Relaxed structures: amorphous SiO2/HfO2 with an oxide layer of 75% Yb and 25% Nb

Each slab has the added oxide between SiO2 below and HfO2 above. Learned potentials melted, quenched and relaxed it. DFT then relaxed only its middle, for up to 12 steps.

A slab (Hf24Nb2O110Si24Yb6), relaxed in r2SCAN:
166
Lattice="10.5 0 0 0 10.5 0 0 0 29" pbc="T T F"
O 3.003 5.303 5.103
O 2.218 7.992 5.136
O 0.328 6.162 5.336
O 0.389 10.054 5.373
Si 1.937 6.441 5.641
O 3.007 0.001 5.666
O 3.948 2.685 5.657
O 8.006 0.011 5.794
Si 4.059 4.326 5.949
O 5.602 4.932 5.883
O 9.13 8.247 5.862
Si 1.809 9.397 5.898
O 8.254 5.712 6.101
Si 9.542 6.713 6.214
Si 9.46 9.825 6.157
Si 3.913 1.186 6.375
O 5.473 0.71 6.531
Si 6.841 5.403 6.88
Si 6.946 0.243 7.037
O 2.064 6.485 7.266
O 3.537 4.511 7.429
O 1.465 8.93 7.461
O 9.767 10.467 7.647
O 6.519 6.773 7.704
O 10.076 6.903 7.74
O 3.166 1.264 7.821
O 7.048 4.171 7.935
O 6.835 9.361 7.907
O 7.665 1.368 7.988
Si 1.074 7.456 8.101
Si 9.141 1.09 8.663
Si 6.793 7.977 8.762
O 10.055 2.446 8.899
Si 3.337 4.26 8.989
O 2.062 3.239 9.061
Si 3.062 0.645 9.371
O 4.821 3.899 9.547
Si 6.488 3.935 9.471
O 3.701 9.648 9.473
Si 0.562 3.446 9.632
O 0.305 5.055 9.636
O 1.38 7.394 9.669
O 5.511 7.831 9.677
O 8.155 8.172 9.726
O 1.516 0.418 9.926
O 8.743 0.333 10.073
O 2.87 5.324 10.17
O 6.896 2.657 10.339
O 6.971 5.269 10.311
O 3.766 1.63 10.418
Si 1.383 5.988 10.46
Si 4.685 8.915 10.558
Si 8.875 9.271 10.695
O 10.45 9.071 10.957
O 0.441 3.177 11.19
O 5.668 10.014 11.157
Si 1.083 10.199 11.347
Yb 7.01 0.964 11.575
O 4.072 7.911 11.686
Yb 4.051 2.949 11.895
Si 6.823 5.356 11.921
O 1.101 6.085 12.039
O 8.171 9.523 12.133
O 0.279 0.832 12.237
O 5.283 4.842 12.319
O 2.264 9.739 12.298
Si 0.765 2.338 12.496
O 8.046 4.493 12.571
O 6.779 6.833 12.604
O 5.256 1.58 12.97
O 2.242 2.692 12.999
Hf 4.687 6.759 13.15
O 7.678 2.039 13.476
O 10.13 2.943 13.554
Si 8.526 3.388 13.639
Si 1.021 6.621 13.598
O 2.526 7.254 13.899
O 10.172 7.519 13.876
Yb 8.113 8.383 13.943
O 5.207 8.394 14.208
Yb 3.062 9.373 14.174
Nb 5.957 1.437 14.733
O 0.758 5.455 14.721
O 5.146 5.863 14.96
O 8.566 4.078 15.113
O 7.106 10.478 15.135
O 1.809 0.102 15.338
O 7.604 6.721 15.424
O 4.204 0.933 15.469
Yb 0.369 3.559 15.517
O 6.065 3.07 15.579
O 9.071 8.818 15.91
Hf 6.744 4.926 15.958
Yb 9.674 6.754 16.127
Hf 5.443 7.621 16.109
Si 2.681 1.14 16.175
O 2.078 2.64 16.289
O 3.941 8.802 16.543
Hf 8.141 10.115 17.06
O 0.116 4.779 17.231
O 9.209 1.294 17.355
O 5.65 6.067 17.418
O 6.461 8.827 17.36
O 7.795 4.76 17.628
O 3.035 0.672 17.743
O 6.327 0.799 17.867
O 2.616 6.127 17.935
Hf 4.779 9.933 18.013
O 9.552 6.806 18.283
Nb 1.703 4.573 18.47
O 9.272 9.608 18.721
Hf 9.241 4.579 18.934
O 3.018 3.353 18.999
O 0.303 3.082 19.079
O 5.67 3.563 19.05
Hf 6.114 5.391 19.215
Hf 9.634 1.327 19.309
O 4.265 8.635 19.355
O 8.258 2.918 19.493
Hf 2.672 1.54 19.586
Hf 6.455 1.865 19.574
Hf 2.942 7.277 19.594
O 1.246 8.293 19.614
Hf 9.881 8.044 19.709
O 4.516 0.775 19.927
O 0.968 0.615 20.032
O 0.977 5.511 19.969
O 7.954 5.671 20.085
O 4.381 5.851 20.081
O 7.915 0.55 20.15
O 2.716 1.775 21.69
O 6.213 1.776 21.686
O 9.714 1.777 21.687
O 2.717 7.023 21.674
O 6.22 7.026 21.673
O 9.723 7.023 21.671
O 2.72 4.493 21.873
O 6.218 4.496 21.866
O 9.718 4.495 21.871
O 2.718 9.748 21.878
O 6.217 9.75 21.881
O 9.72 9.749 21.875
Hf 0.968 0.364 22.169
Hf 4.467 0.365 22.174
Hf 7.969 0.365 22.17
Hf 0.97 5.611 22.154
Hf 4.468 5.612 22.152
Hf 7.969 5.614 22.151
Hf 2.719 3.028 23.272
Hf 6.217 3.031 23.267
Hf 9.716 3.029 23.269
Hf 2.718 8.272 23.261
Hf 6.219 8.274 23.263
Hf 9.72 8.272 23.259
O 0.964 1.73 23.644
O 4.469 1.733 23.647
O 7.966 1.735 23.643
O 0.968 6.974 23.629
O 4.472 6.98 23.625
O 7.971 6.981 23.625
O 0.968 4.173 23.687
O 4.47 4.177 23.687
O 7.965 4.179 23.686
O 0.968 9.417 23.691
O 4.465 9.42 23.696
O 7.971 9.421 23.691

A slab (Hf24Nb2O110Si24Yb6), relaxed in r2SCAN:
166
Lattice="10.5 0 0 0 10.5 0 0 0 29" pbc="T T F"
O 2.867 2.865 5.249
O 5.545 3.432 5.216
O 0.218 3.483 5.211
O 0.972 0.906 5.347
O 7.656 1.917 5.285
O 0.403 8.743 5.404
O 8.999 10.304 5.404
O 10.279 6.094 5.521
O 8.203 4.44 5.62
Si 1.363 2.436 5.738
Si 7.058 3.302 5.832
O 2.228 7.192 5.934
Si 0.024 10.211 5.926
Si 9.795 4.607 5.971
Si 7.805 0.562 6.149
Si 4.264 2.882 6.095
Si 0.621 7.326 6.144
O 6.435 10.212 6.145
O 4.045 9.175 6.394
O 4.459 1.349 6.624
Si 3.308 7.849 6.943
Si 5.028 10.358 6.927
O 4.31 6.599 7.233
O 1.403 2.57 7.359
O 6.815 3.069 7.403
O 4.238 3.925 7.352
O 10.083 4.404 7.583
O 0.079 10.281 7.563
O 8.265 0.832 7.694
O 0.199 7.421 7.729
O 2.075 5.135 7.764
Si 3.682 5.298 7.986
Si 1.043 3.939 8.159
O 2.537 8.238 8.332
O 5.268 10.115 8.507
Si 9.358 0.05 8.615
Si 6.941 3.347 9.003
Si 1.18 7.757 9.044
O 8.495 9.225 9.05
O 6.773 4.953 9.302
O 4.014 5.56 9.54
O 8.431 3.009 9.647
O 5.766 2.482 9.718
O 0.667 3.634 9.73
O 0.487 8.877 9.935
O 9.928 0.727 9.963
Si 5.015 9.631 10.058
O 1.857 6.785 10.194
O 4.252 8.207 10.315
Si 9.626 3.854 10.388
O 9.143 5.407 10.354
Si 7.532 5.694 10.549
O 7.441 7.293 10.545
Si 7.871 8.839 10.498
Si 3.486 6.739 10.57
O 4.298 0.431 10.727
O 6.488 9.622 10.76
Si 10.414 9.991 10.949
Si 4.861 1.938 10.978
O 3.59 2.879 11.364
O 9.036 9.311 11.573
O 1.043 0.067 11.89
O 9.951 3.537 11.934
O 7.016 5.043 11.949
O 3.819 6.166 12.034
Yb 1.473 2.687 12.106
O 5.797 2.147 12.296
Yb 4.845 4.235 12.838
O 2.226 4.372 13.141
O 1.545 7.421 13.315
O 3.821 9.364 13.545
Yb 8.447 4.544 13.581
Yb 1.802 9.484 13.581
O 0.669 1.731 13.785
O 8.413 2.189 13.77
Nb 2.573 6.032 13.979
Yb 6.426 1.703 14.21
O 6.623 4.051 14.439
O 4.439 5.605 14.473
Si 9.811 2.021 14.564
O 6.562 10.018 14.614
O 4.496 2.749 14.666
O 7.92 6.393 14.763
O 9.687 8.855 14.949
O 9.904 3.535 15.241
Hf 4.665 9.227 15.235
Hf 7.725 8.504 15.325
O 1.641 5.489 15.545
O 5.923 7.66 15.541
Hf 6.157 5.666 15.632
O 1.479 10.025 15.612
O 9.533 0.818 15.675
O 3.975 0.531 15.838
O 3.239 7.765 15.843
Si 10.434 9.924 15.9
Si 3.79 2.169 15.978
O 2.244 2.577 16.186
Hf 0.914 4.022 16.547
O 7.6 9.352 17.118
O 7.084 5.157 17.324
O 4.754 5.924 17.402
O 4.473 2.25 17.488
O 7.241 2.174 17.528
O 9.913 5.159 17.505
O 10.131 9.72 17.489
O 4.748 9.084 17.58
O 9.808 2.288 17.746
Nb 3.421 7.333 17.695
Hf 8.417 0.535 17.935
Yb 3.302 0.195 17.97
Hf 8.373 3.831 18.047
O 1.972 6.27 18.21
O 2.245 8.836 18.436
O 1.47 3.813 18.562
O 1.633 0.666 19.151
Hf 5.674 2.266 19.158
Hf 5.854 5.611 19.155
Hf 0.382 5.657 19.188
O 6.964 7.311 19.248
Hf 6.012 8.992 19.188
Hf 0.538 9.329 19.246
O 6.974 0.313 19.272
Hf 0.532 2.255 19.3
O 7.041 3.886 19.512
O 4.426 7.405 19.602
O 10.142 7.5 19.596
O 9.633 0.443 19.671
O 4.483 0.54 19.669
O 4.567 3.946 19.697
O 9.672 3.975 19.749
O 0.395 2.205 21.318
O 5.644 2.205 21.316
O 0.397 5.706 21.319
O 5.647 5.707 21.319
O 0.396 9.205 21.318
O 5.646 9.205 21.319
O 3.117 2.203 21.513
O 8.368 2.203 21.512
O 3.117 5.702 21.513
O 8.369 5.702 21.514
O 3.118 9.201 21.514
O 8.368 9.202 21.514
Hf 4.231 0.452 21.801
Hf 9.482 0.453 21.801
Hf 4.231 3.952 21.801
Hf 9.483 3.952 21.802
Hf 4.233 7.452 21.803
Hf 9.482 7.453 21.802
Hf 1.646 2.201 22.902
Hf 6.895 2.201 22.902
Hf 1.646 5.701 22.904
Hf 6.896 5.701 22.903
Hf 1.646 9.199 22.903
Hf 6.896 9.2 22.902
O 0.35 0.454 23.275
O 2.791 0.451 23.324
O 5.599 0.456 23.274
O 8.041 0.45 23.324
O 0.35 3.955 23.276
O 2.792 3.951 23.327
O 5.6 3.955 23.274
O 8.042 3.951 23.326
O 2.791 7.448 23.326
O 0.349 7.456 23.278
O 5.599 7.455 23.277
O 8.041 7.45 23.326

A slab (Hf24Nb2O110Si24Yb6), relaxed in r2SCAN:
166
Lattice="10.5 0 0 0 10.5 0 0 0 29" pbc="T T F"
O 1.528 5.65 5.121
O 10.086 7.745 5.221
O 2.357 2.89 5.323
O 7.409 8.107 5.309
O 4.692 8.739 5.262
O 2.846 0.21 5.37
O 0.362 1.265 5.396
O 3.949 4.829 5.746
O 2.122 8.178 5.741
Si 0.961 7.053 5.803
O 8.904 10.155 5.79
Si 1.901 1.433 5.884
Si 2.369 4.428 5.876
Si 8.849 8.543 5.942
O 8.444 2.309 6.022
O 6.804 4.389 6.035
Si 3.306 9.261 5.968
Si 5.981 8.136 6.072
Si 9.491 1.085 6.242
Si 5.364 5.053 6.516
O 5.612 6.641 6.556
Si 8.04 3.655 6.845
O 9.398 4.539 7.097
O 1.598 4.3 7.332
O 0.579 6.617 7.32
O 6.166 9.104 7.38
O 1.927 1.31 7.517
O 8.875 8.168 7.516
O 3.611 9.394 7.568
O 9.86 1.13 7.829
Si 0.256 5.11 7.835
O 5.057 4.369 7.947
O 7.438 3.297 8.322
Si 4.966 9.235 8.459
Si 0.757 1.27 8.634
Si 8.123 8.352 8.877
Si 6.048 3.717 9.059
O 0.152 5.122 9.435
O 7.573 6.992 9.401
O 4.821 7.963 9.427
O 5.222 10.489 9.397
O 0.507 2.582 9.541
O 1.134 0.047 9.595
O 8.301 9.62 9.739
O 5.387 2.481 9.778
O 6.311 4.838 10.167
Si 0.607 3.896 10.425
Si 5.427 1.088 10.603
Si 7.049 6.127 10.723
O 2.178 4.003 10.832
O 3.73 6.109 10.753
Si 4.561 7.485 10.972
O 6.936 0.79 11.161
Si 8.224 10.333 11.302
O 8.338 5.709 11.505
O 6.019 7.046 11.54
O 9.609 0.517 11.609
Si 2.997 5.062 11.715
Yb 1.025 10.261 11.666
O 4.351 1.136 11.762
O 10.22 3.963 11.757
O 3.85 8.536 11.962
O 7.989 8.996 12.224
O 0.752 8.379 12.482
Si 9.217 4.931 12.612
O 1.958 5.988 12.58
O 3.81 4.358 12.921
O 2.481 0.28 13.203
Si 0.839 7.011 13.237
O 9.981 6.176 13.297
Yb 3.407 2.184 13.629
Nb 4.069 9.698 13.622
O 8.389 4.165 13.707
Si 7.493 9.133 13.779
O 5.887 8.753 13.857
O 7.639 0.252 13.99
O 5.055 0.862 14.263
O 1.795 3.579 14.259
Nb 2.733 5.395 14.61
O 4.289 6.322 14.764
O 1.409 6.894 14.778
O 8.12 8.098 14.87
Si 6.558 0.945 15.034
O 3.496 9.104 15.227
O 6.882 2.443 15.457
O 2.689 1.466 15.653
Hf 8.385 3.81 15.673
Yb 5.958 7.322 15.68
O 9.915 2.517 15.755
Hf 1.292 2.799 16.111
O 6.849 5.391 16.182
O 6.477 10.326 16.16
O 2.778 4.563 16.317
O 9.814 5.246 16.275
Yb 9.61 7.466 16.367
O 0.503 9.079 16.956
Yb 2.74 10.189 17.125
O 5.544 8.288 17.48
O 1.105 1.075 17.829
O 8.396 8.91 17.759
O 8.264 3.779 17.889
O 1.115 3.707 17.996
O 4.675 5.74 18.031
O 1.12 6.316 18.036
O 8.409 6.406 18.044
O 4.644 0.559 18.072
O 8.233 0.94 18.07
Hf 6.52 10.091 18.115
Hf 6.608 5.099 18.183
Hf 9.927 10.252 18.212
Hf 2.829 5.06 18.321
Hf 9.96 4.962 18.384
O 2.805 8.699 18.832
O 6.177 3.344 19.132
O 3.202 3.377 19.27
Yb 4.748 7.605 19.376
Hf 4.647 1.941 19.535
Hf 1.205 2.23 19.529
Hf 8.117 2.348 19.46
Hf 1.283 7.648 19.542
Hf 8.245 7.717 19.573
O 10.103 8.801 19.635
O 6.595 8.827 19.739
O 9.9 3.427 19.753
O 6.621 6.212 19.907
O 10.05 0.944 19.958
O 6.486 0.978 19.978
O 9.98 6.233 20.029
O 2.878 6.261 19.991
O 2.858 1.017 20.06
O 4.723 2.15 21.633
O 1.222 2.151 21.631
O 8.225 2.152 21.632
O 1.225 7.399 21.631
O 4.723 7.4 21.628
O 8.223 7.402 21.63
O 1.227 4.874 21.827
O 4.725 4.873 21.828
O 8.225 4.875 21.826
O 1.229 10.125 21.829
O 4.726 10.123 21.828
O 8.225 10.125 21.827
Hf 2.978 0.738 22.118
Hf 6.476 0.739 22.117
Hf 9.977 0.738 22.116
Hf 2.976 5.988 22.115
Hf 6.475 5.989 22.114
Hf 9.976 5.989 22.113
Hf 1.226 3.402 23.216
Hf 4.726 3.403 23.217
Hf 8.226 3.403 23.216
Hf 1.227 8.652 23.215
Hf 4.725 8.651 23.215
Hf 8.224 8.653 23.215
O 2.973 2.11 23.588
O 6.475 2.11 23.588
O 9.976 2.106 23.588
O 9.976 4.548 23.638
O 2.976 4.551 23.645
O 6.476 4.551 23.642
O 2.978 7.36 23.585
O 6.474 7.359 23.585
O 9.974 7.357 23.585
O 2.976 9.8 23.647
O 6.475 9.8 23.643
O 9.976 9.797 23.639

A slab (Hf24Nb2O110Si24Yb6), relaxed in r2SCAN:
166
Lattice="10.5 0 0 0 10.5 0 0 0 29" pbc="T T F"
O 2.196 9.582 5.152
O 3.457 1.497 5.292
O 4.907 9.695 5.311
O 2.229 6.995 5.438
O 3.56 4.339 5.535
O 10.252 8.343 5.668
Si 3.481 10.419 5.723
Si 1.383 8.343 5.871
O 7.583 8.795 5.923
Si 3.714 2.834 6.222
Si 2.72 5.62 6.201
O 10.402 2.577 6.432
Si 6.082 9.27 6.388
O 9.355 0.16 6.508
O 1.267 4.969 6.522
Si 9.071 9.065 6.579
O 5.261 2.635 6.742
O 6.335 0.138 7.203
Si 0.986 3.529 7.196
Si 9.438 1.567 7.288
O 2.467 2.821 7.319
O 5.471 8.047 7.251
O 7.912 2.169 7.441
O 3.667 6.087 7.448
O 3.37 10.364 7.363
O 1.453 8.596 7.477
Si 6.341 1.71 7.558
O 9.073 8.654 8.167
Si 4.519 7.212 8.26
Si 2.511 9.425 8.381
O 0.241 3.894 8.569
O 10.253 1.353 8.682
O 9.43 6.233 8.908
O 3.45 8.221 8.971
O 5.85 1.862 9.062
O 5.401 6.604 9.485
Si 9.335 7.742 9.456
O 1.62 10.186 9.485
Si 10.021 4.872 9.618
Si 0.31 0.545 9.952
O 8.809 4.064 10.284
O 0.142 7.871 10.44
O 8.114 8.193 10.43
Si 6.101 1.513 10.587
O 9.551 10.307 10.667
O 6.906 0.118 10.784
O 0.499 5.34 10.838
O 0.883 1.551 11.066
Si 5.738 6.654 11.099
Si 8.147 9.647 11.18
O 4.638 1.367 11.268
O 6.907 2.713 11.266
O 6.884 5.498 11.371
Si 7.724 4.1 11.476
Si 0.524 6.784 11.591
O 5.918 8.117 11.751
O 4.414 6.17 11.931
O 2.01 7.095 12.107
Si 1.364 1.34 12.585
Si 4.24 2.179 12.635
O 2.649 2.255 12.815
O 4.909 3.59 12.814
O 8.074 9.487 12.8
Si 3.374 6.843 12.91
O 1.744 10.28 12.899
O 8.332 3.871 12.968
O 10.14 6.814 12.96
Yb 5.865 9.36 13.419
O 3.657 8.421 13.54
O 0.194 1.869 13.564
O 4.944 1.179 13.774
Si 2.336 9.372 14.121
Yb 6.39 3.257 14.248
O 3.044 5.854 14.163
Yb 9.026 8.218 14.263
O 7.864 1.578 14.353
O 6.848 7.645 14.478
Nb 9.418 2.884 14.568
O 1.198 8.41 14.693
Yb 0.982 6.252 14.8
O 5.668 5.177 15.015
O 10.481 4.39 15.169
O 2.974 10.386 15.235
O 8 4.118 15.432
O 3.708 2.995 15.533
Si 6.248 6.605 15.574
O 5.846 10.25 15.619
Nb 4.309 1.175 15.851
O 8.855 9.533 15.873
Hf 3.854 5.053 15.983
O 9.764 6.875 15.99
Hf 7.662 0.578 16.096
O 6.078 2.234 16.225
O 9.46 1.981 16.322
O 4.837 7.013 16.314
O 2.261 6.232 16.625
Hf 8.999 5.137 16.742
O 7.293 6.508 16.821
Yb 9.24 8.18 17.749
O 4.211 1.32 17.82
O 10.485 4.175 17.844
O 4.569 4.278 17.793
Hf 2.275 7.832 17.949
O 0.661 9.151 17.915
O 7.658 1.311 18.024
O 3.911 9.175 17.962
O 7.677 3.863 18.08
O 7.369 9.195 18.052
Yb 5.649 7.842 18.214
Hf 5.93 2.603 18.261
Hf 9.57 2.38 18.391
O 0.807 1.48 18.607
O 9.002 6.175 18.736
O 3.687 6.856 18.976
O 1.039 6.857 19.133
Hf 4.165 10.394 19.502
Hf 0.565 5.066 19.568
Hf 4.221 5.127 19.619
O 6.05 6.278 19.584
Hf 0.459 10.315 19.584
Hf 7.535 10.435 19.623
O 5.825 1.16 19.719
Hf 7.608 5.101 19.663
O 9.224 1.052 19.899
O 2.358 4.241 20.002
O 9.276 9.061 19.978
O 5.849 3.786 20.059
O 9.37 3.857 20.136
O 5.695 9.153 20.061
O 2.336 9.524 20.05
O 0.569 5.08 21.733
O 4.068 5.079 21.734
O 7.57 5.081 21.733
O 0.569 10.328 21.715
O 4.065 10.327 21.714
O 7.567 10.328 21.717
O 0.57 2.557 21.924
O 4.073 2.554 21.923
O 7.572 2.557 21.925
O 0.569 7.802 21.916
O 4.07 7.802 21.918
O 7.57 7.802 21.916
Hf 2.322 3.671 22.219
Hf 5.821 3.671 22.22
Hf 9.32 3.672 22.219
Hf 2.32 8.919 22.199
Hf 5.82 8.919 22.199
Hf 9.32 8.918 22.2
Hf 0.571 1.082 23.302
Hf 4.071 1.08 23.302
Hf 7.572 1.082 23.304
Hf 0.57 6.338 23.312
Hf 4.069 6.339 23.313
Hf 7.569 6.338 23.314
O 2.321 2.232 23.739
O 5.823 2.231 23.741
O 9.321 2.231 23.741
O 2.318 5.046 23.688
O 5.82 5.047 23.688
O 9.318 5.046 23.688
O 2.319 7.488 23.733
O 5.819 7.489 23.735
O 9.319 7.488 23.734
O 2.321 10.293 23.668
O 5.819 10.293 23.666
O 9.323 10.291 23.667

A slab (Hf24Nb2O110Si24Yb6), relaxed in r2SCAN:
166
Lattice="10.5 0 0 0 10.5 0 0 0 29" pbc="T T F"
O 2.8 1.732 5.03
O 3.78 4.45 5.124
O 2.109 9.531 5.263
O 5.702 6.305 5.379
O 2.849 6.98 5.456
Si 3.501 2.99 5.813
Si 4.111 5.93 5.774
O 8.087 7.658 5.849
Si 2.239 0.499 5.961
Si 1.842 8.138 6.104
O 0.204 7.961 6.161
O 4.866 2.257 6.303
O 8.111 5.045 6.251
Si 7.133 6.383 6.251
O 0.777 1.049 6.388
O 9.102 10.183 6.366
Si 9.228 8.556 6.618
O 8.94 2.442 6.676
Si 9.775 1.052 6.975
O 2.535 3.349 7.077
O 3.264 0.193 7.242
Si 8.142 3.76 7.277
O 4.159 5.885 7.398
O 6.579 3.515 7.554
O 2.259 8.384 7.673
Si 5.511 2.351 7.777
O 6.653 6.576 7.793
O 4.837 8.443 7.807
Si 3.508 9.333 8.136
Si 5.133 6.892 8.242
O 8.918 8.432 8.209
O 6.283 1.079 8.423
O 9.939 0.973 8.595
Si 2.794 3.078 8.647
O 4.367 2.756 8.846
O 8.663 4.085 8.787
O 1.946 1.77 9.161
O 2.473 4.37 9.543
Si 0.601 1.006 9.704
O 3.482 9.725 9.715
O 4.954 6.67 9.795
Si 8.508 8.584 9.821
Si 6.813 0.616 9.859
O 0.906 9.904 9.854
O 8.048 10.177 9.89
O 7.185 7.752 10.056
Si 8.402 4.425 10.344
O 7.053 5.232 10.656
Si 2.166 9.306 10.701
O 9.717 5.273 10.761
Si 6.245 6.643 10.828
O 0.083 1.708 11.035
O 5.979 1.034 11.065
O 8.38 3.01 11.175
Si 2.83 4.41 11.178
O 9.365 8.355 11.216
O 2.267 7.885 11.319
Yb 3.883 1.281 11.399
O 2.735 2.887 11.626
O 4.172 5.092 11.636
O 1.668 5.346 11.871
O 2.3 10.426 11.879
Si 9.621 2.455 12.116
Si 0.098 5.254 12.126
O 5.821 7.182 12.241
Yb 3.777 6.918 12.636
O 10.3 3.8 12.811
Si 9.508 8.001 12.836
O 10.114 6.504 13.009
O 4.229 1.068 13.387
O 9.324 1.549 13.369
O 0.121 9.017 13.499
O 8.175 8.029 13.78
Nb 1.864 9.874 13.82
O 3.513 8.962 13.944
O 1.567 1.101 14.374
O 3.601 6.223 14.533
O 6.059 2.846 14.699
Nb 4.456 2.031 14.925
O 3.26 3.531 15.114
Hf 10.232 1.959 15.178
Si 7.565 7.593 15.261
Si 3.472 5.092 15.657
O 7.896 6.03 15.716
O 6.092 8.076 15.693
O 9.413 0.304 15.84
O 1.77 9.264 15.772
O 8.819 2.936 16.126
Yb 6.971 4.086 16.149
Yb 4.1 8.902 16.084
O 4.761 0.637 16.223
O 4.951 5.033 16.418
O 8.703 8.155 16.353
O 2.139 5.505 16.494
Hf 10.425 9.209 16.465
O 0.784 1.907 16.92
Yb 8.525 1.337 17.688
Hf 8.878 6.46 17.733
O 6.651 2.571 17.794
O 3.502 7.601 17.804
O 0.214 7.696 17.842
O 7.246 5.218 18.112
O 10.387 5.189 18.125
O 3.459 10.194 18.132
O 0.031 10.263 18.149
O 6.926 10.416 18.14
O 3.508 2.247 18.151
Hf 1.805 6.23 18.318
Yb 5.2 6.172 18.283
Hf 1.826 1.111 18.378
Hf 5.215 1.113 18.403
O 3.455 5.089 18.601
O 8.473 7.784 19.157
O 8.863 2.622 19.328
O 5.438 7.927 19.499
Hf 3.563 8.844 19.607
O 1.535 2.578 19.687
Hf 3.495 3.558 19.744
Hf 7.038 3.765 19.653
Hf 10.39 3.901 19.728
Hf 0.059 8.953 19.708
Hf 7.055 9.161 19.699
O 1.811 7.787 19.797
O 5.309 2.516 19.907
O 5.414 5.021 20.137
O 1.677 10.303 20.104
O 5.199 10.357 20.118
O 8.721 5.005 20.233
O 1.588 5.093 20.152
O 8.822 10.15 20.196
O 3.496 3.872 21.785
O 6.996 3.871 21.787
O 10.496 3.873 21.788
O 3.497 9.12 21.785
O 6.996 9.121 21.786
O 10.495 9.123 21.785
O 3.497 1.148 21.981
O 6.997 1.149 21.983
O 10.496 1.149 21.982
O 3.497 6.399 21.983
O 6.998 6.398 21.982
O 10.498 6.4 21.979
Hf 1.745 0.036 22.267
Hf 5.247 0.035 22.27
Hf 8.745 0.037 22.27
Hf 1.746 5.286 22.27
Hf 5.246 5.286 22.27
Hf 8.747 5.286 22.27
Hf 3.497 2.622 23.368
Hf 6.996 2.623 23.371
Hf 10.497 2.622 23.371
Hf 3.497 7.872 23.37
Hf 6.998 7.871 23.369
Hf 10.497 7.871 23.368
O 1.749 3.916 23.742
O 5.242 3.917 23.743
O 8.743 3.918 23.745
O 1.745 9.166 23.741
O 5.246 9.166 23.743
O 8.745 9.166 23.743
O 1.746 1.475 23.793
O 5.246 1.476 23.794
O 8.747 1.477 23.795
O 1.745 6.726 23.795
O 5.247 6.726 23.795
O 8.749 6.725 23.795
